Relaxed structures: R-3m PtCoO2(0001) on P-6m2 InSe(0001)

13 cells of PtCoO2(0001) on 7 of InSe(0001), with [7-5-20] along [5-4-10]; the film is strained by +4.9% and +4.9% in the plane and −1.8% along its normal. The learned potential PET-MAD placed the film on the substrate, for up to three pairs of terminations. DFT then relaxed up to 6 Å on each side of the interface, with the rest of the substrate held and the rest of the film rigid, and the same atoms of each slab alone.

The interface (26 Co, 56 In, 52 O, 26 Pt and 56 Se atoms), relaxed in r2SCAN+rVV10:
216
Lattice="-2.013 10.4598 0 -8.0519 -6.9732 0 0 0 56" pbc="T T F"
Se -8.047 -6.966 6.712
Se -6.034 -3.48 6.712
Se -8.047 0.007 6.712
Se -4.021 0.007 6.712
Se -6.034 3.493 6.712
Se -2.008 3.493 6.712
Se -4.021 6.98 6.712
In -8.047 -4.643 7.983
In -6.034 -1.156 7.983
In -2.008 -1.156 7.983
In -8.047 2.331 7.983
In -4.021 2.331 7.983
In -6.034 5.817 7.983
In -2.008 5.817 7.983
In -8.052 -4.649 10.773
In -6.039 -1.162 10.773
In -2.013 -1.162 10.773
In -8.052 2.324 10.773
In -4.026 2.324 10.773
In -6.039 5.811 10.773
In -2.013 5.811 10.773
Se -6.039 -3.487 12.04
Se -8.052 0 12.04
Se -4.026 0 12.04
Se 0 0 12.04
Se -6.039 3.487 12.04
Se -2.013 3.487 12.04
Se -4.026 6.973 12.04
Se -8.052 -2.324 15.162
Se -4.026 -2.324 15.162
Se -6.039 1.162 15.162
Se -2.013 1.162 15.162
Se -8.052 4.649 15.162
Se -4.026 4.649 15.162
Se -2.013 8.135 15.162
In -6.039 -3.487 16.43
In -8.052 0 16.43
In -4.026 0 16.43
In 0 0 16.43
In -6.039 3.487 16.43
In -2.013 3.487 16.43
In -4.026 6.973 16.43
In -6.039 -3.487 19.218
In -8.052 0 19.218
In -4.026 0 19.218
In 0 0 19.218
In -6.039 3.487 19.218
In -2.013 3.487 19.218
In -4.026 6.973 19.218
Se -8.052 -2.324 20.486
Se -4.026 -2.324 20.486
Se -6.039 1.162 20.486
Se -2.013 1.162 20.486
Se -8.052 4.649 20.486
Se -4.026 4.649 20.486
Se -2.013 8.135 20.486
Se -6.039 -3.487 23.608
Se -8.052 0 23.608
Se -4.026 0 23.608
Se 0 0 23.608
Se -6.039 3.487 23.608
Se -2.013 3.487 23.608
Se -4.026 6.973 23.608
In -8.052 -4.649 24.875
In -6.039 -1.162 24.875
In -2.013 -1.162 24.875
In -8.052 2.324 24.875
In -4.026 2.324 24.875
In -6.039 5.811 24.875
In -2.013 5.811 24.875
In -8.052 -4.649 27.663
In -6.039 -1.162 27.663
In -2.013 -1.162 27.663
In -8.052 2.324 27.663
In -4.026 2.324 27.663
In -6.039 5.811 27.663
In -2.013 5.811 27.663
Se -6.039 -3.487 28.931
Se -8.052 0 28.931
Se -4.026 0 28.931
Se 0 0 28.931
Se -6.039 3.487 28.931
Se -2.013 3.487 28.931
Se -4.026 6.973 28.931
Se -8.052 -2.324 32.053
Se -4.026 -2.324 32.053
Se -6.039 1.162 32.053
Se -2.013 1.162 32.053
Se -8.052 4.649 32.053
Se -4.026 4.649 32.053
Se -2.013 8.135 32.053
In -6.06 -3.465 33.296
In -4.039 0.012 33.313
In -10.06 3.477 33.34
In -6.041 3.474 33.303
In -2 3.496 33.292
In -4.013 6.982 33.272
In -8.072 0.058 33.442
In -3.874 6.899 36.041
In -5.903 -3.75 36.108
In -6.024 3.324 36.146
In -1.825 3.429 36.131
In -7.738 -0.591 36.241
In -4.083 -0.078 36.167
In -2.069 10.387 36.233
Se -3.956 4.591 37.338
Se -1.827 7.914 37.336
Se -3.868 -2.462 37.358
Se -2.154 1.081 37.655
Se -7.958 4.329 37.679
Se -7.845 -3.038 37.903
Se -5.995 1.082 37.857
Pt -3.567 -2.523 39.703
Pt -1.609 -0.115 39.72
Pt -2.779 2.299 39.727
Pt -8.638 3.202 39.731
Pt -4.029 4.909 39.691
Pt -1.102 4.983 39.739
Pt -7.102 5.401 39.73
Pt -2.211 7.77 39.684
Pt -7.976 -4.552 39.774
Pt -6.402 -2.293 39.767
Pt -4.72 0.1 39.762
Pt -7.464 0.423 39.768
Pt -5.771 2.648 39.761
O -3.347 -2.576 41.717
O -4.091 5.173 41.705
O -2.388 7.632 41.71
O -7.974 -4.756 41.804
O -6.25 -2.297 41.802
O -1.602 -0.2 41.76
O -4.548 0.075 41.775
O -7.54 0.365 41.779
O -2.859 2.518 41.763
O -5.792 2.815 41.78
O -8.757 3.048 41.774
O -1.192 4.962 41.776
O -7.02 5.493 41.763
Co -3.945 6.897 42.627
Co -4.865 -3.287 42.68
Co -7.821 -3.026 42.687
Co -3.163 -0.895 42.668
Co -6.112 -0.614 42.688
Co -9.073 -0.336 42.677
Co -1.466 1.521 42.683
Co -4.404 1.805 42.675
Co -7.357 2.078 42.678
Co -2.715 4.22 42.668
Co -5.638 4.495 42.668
Co -8.589 4.748 42.686
Co -2.24 9.302 42.675
O -8.124 -6.434 43.592
O -6.42 -4.007 43.59
O -4.712 -1.591 43.592
O -7.673 -1.324 43.59
O -3.016 0.807 43.583
O -5.957 1.094 43.584
O -8.9 1.357 43.589
O -1.319 3.232 43.586
O -4.253 3.5 43.584
O -7.187 3.774 43.586
O -2.573 5.926 43.577
O -5.473 6.191 43.575
O -3.792 8.574 43.576
Pt -8.125 -6.423 45.58
Pt -6.421 -4.009 45.58
Pt -4.718 -1.595 45.58
Pt -7.66 -1.327 45.58
Pt -3.015 0.819 45.58
Pt -5.957 1.087 45.58
Pt -8.899 1.355 45.58
Pt -1.311 3.232 45.58
Pt -4.253 3.501 45.58
Pt -7.195 3.769 45.58
Pt -2.55 5.915 45.58
Pt -5.492 6.183 45.58
Pt -3.789 8.597 45.58
O -8.123 -6.422 47.552
O -6.419 -4.008 47.552
O -4.716 -1.594 47.552
O -7.658 -1.326 47.552
O -3.013 0.82 47.552
O -5.955 1.088 47.552
O -8.897 1.356 47.552
O -1.31 3.234 47.552
O -4.252 3.502 47.552
O -7.194 3.77 47.552
O -2.548 5.916 47.552
O -5.49 6.184 47.552
O -3.787 8.598 47.552
Co -7.968 -4.722 48.495
Co -3.323 -2.577 48.495
Co -6.265 -2.308 48.495
Co -1.62 -0.163 48.495
Co -4.562 0.105 48.495
Co -7.504 0.373 48.495
Co -2.859 2.519 48.495
Co -5.801 2.787 48.495
Co -8.743 3.056 48.495
Co -1.155 4.933 48.495
Co -4.097 5.201 48.495
Co -7.04 5.469 48.495
Co -2.394 7.615 48.495
O -4.871 -3.292 49.314
O -7.813 -3.024 49.314
O -3.168 -0.878 49.314
O -6.11 -0.61 49.314
O -9.052 -0.342 49.314
O -1.465 1.536 49.314
O -4.407 1.804 49.314
O -7.349 2.072 49.314
O -2.703 4.218 49.314
O -5.645 4.486 49.314
O -8.588 4.754 49.314
O -3.942 6.9 49.314
O -2.239 9.313 49.314

The strained slab of R-3m PtCoO2(0001) alone (26 Co, 52 O and 26 Pt atoms), relaxed in r2SCAN+rVV10:
104
Lattice="-2.013 10.4598 0 -8.0519 -6.9732 0 0 0 23.04" pbc="T T F"
Pt -6.303 2.644 6.743
Pt -7.984 -4.706 6.773
Pt -6.274 -2.597 6.82
Pt -7.161 0.082 6.784
Pt -1.714 0.077 6.829
Pt -4.559 0.635 6.771
Pt -2.689 2.626 6.802
Pt -9.057 3.156 6.804
Pt -4.512 4.548 6.844
Pt -1.014 4.872 6.826
Pt -7.193 5.26 6.821
Pt -1.677 7.551 6.848
Pt -3.716 -1.854 6.856
O -3.367 -2.527 8.731
O -4.151 5.166 8.739
O -2.377 7.605 8.737
O -7.993 -4.722 8.81
O -6.278 -2.325 8.803
O -1.647 -0.152 8.801
O -4.591 0.157 8.824
O -7.485 0.352 8.812
O -2.884 2.532 8.814
O -5.861 2.766 8.824
O -8.785 3.05 8.8
O -1.176 4.923 8.8
O -7.074 5.465 8.797
Co -3.968 6.9 9.63
Co -6.606 -5.709 9.715
Co -4.884 -3.285 9.697
Co -7.833 -3.03 9.716
Co -3.193 -0.868 9.71
Co -6.121 -0.605 9.72
Co -9.072 -0.347 9.708
Co -1.49 1.543 9.719
Co -4.444 1.817 9.727
Co -7.378 2.061 9.718
Co -2.743 4.222 9.703
Co -5.679 4.481 9.712
Co -2.263 9.3 9.7
O -8.154 -6.427 10.625
O -6.435 -4.011 10.625
O -4.729 -1.592 10.621
O -7.68 -1.333 10.624
O -3.033 0.828 10.628
O -5.985 1.089 10.638
O -8.93 1.344 10.62
O -1.336 3.242 10.626
O -4.285 3.517 10.624
O -7.23 3.77 10.626
O -2.591 5.922 10.603
O -5.503 6.197 10.601
O -3.81 8.583 10.601
Pt -8.148 -6.42 12.614
Pt -6.445 -4.006 12.614
Pt -4.741 -1.593 12.614
Pt -7.683 -1.324 12.614
Pt -3.038 0.821 12.614
Pt -5.98 1.09 12.614
Pt -8.922 1.358 12.614
Pt -1.335 3.235 12.614
Pt -4.277 3.503 12.614
Pt -7.219 3.772 12.614
Pt -2.574 5.917 12.614
Pt -5.516 6.185 12.614
Pt -3.812 8.599 12.614
O -8.146 -6.419 14.587
O -6.443 -4.005 14.587
O -4.739 -1.591 14.587
O -7.681 -1.323 14.587
O -3.036 0.822 14.587
O -5.978 1.091 14.587
O -8.92 1.359 14.587
O -1.333 3.236 14.587
O -4.275 3.504 14.587
O -7.217 3.773 14.587
O -2.571 5.918 14.587
O -5.514 6.186 14.587
O -3.81 8.6 14.587
Co -7.992 -4.72 15.529
Co -3.346 -2.574 15.529
Co -6.288 -2.306 15.529
Co -1.643 -0.16 15.529
Co -4.585 0.108 15.529
Co -7.527 0.376 15.529
Co -2.882 2.522 15.529
Co -5.824 2.79 15.529
Co -8.766 3.058 15.529
Co -1.179 4.936 15.529
Co -4.121 5.204 15.529
Co -7.063 5.472 15.529
Co -2.417 7.617 15.529
O -6.598 -5.703 16.349
O -4.895 -3.289 16.349
O -7.837 -3.021 16.349
O -3.191 -0.876 16.349
O -6.133 -0.607 16.349
O -9.075 -0.339 16.349
O -1.488 1.538 16.349
O -4.43 1.806 16.349
O -7.372 2.075 16.349
O -2.727 4.22 16.349
O -5.669 4.488 16.349
O -3.966 6.902 16.349
O -2.262 9.316 16.349
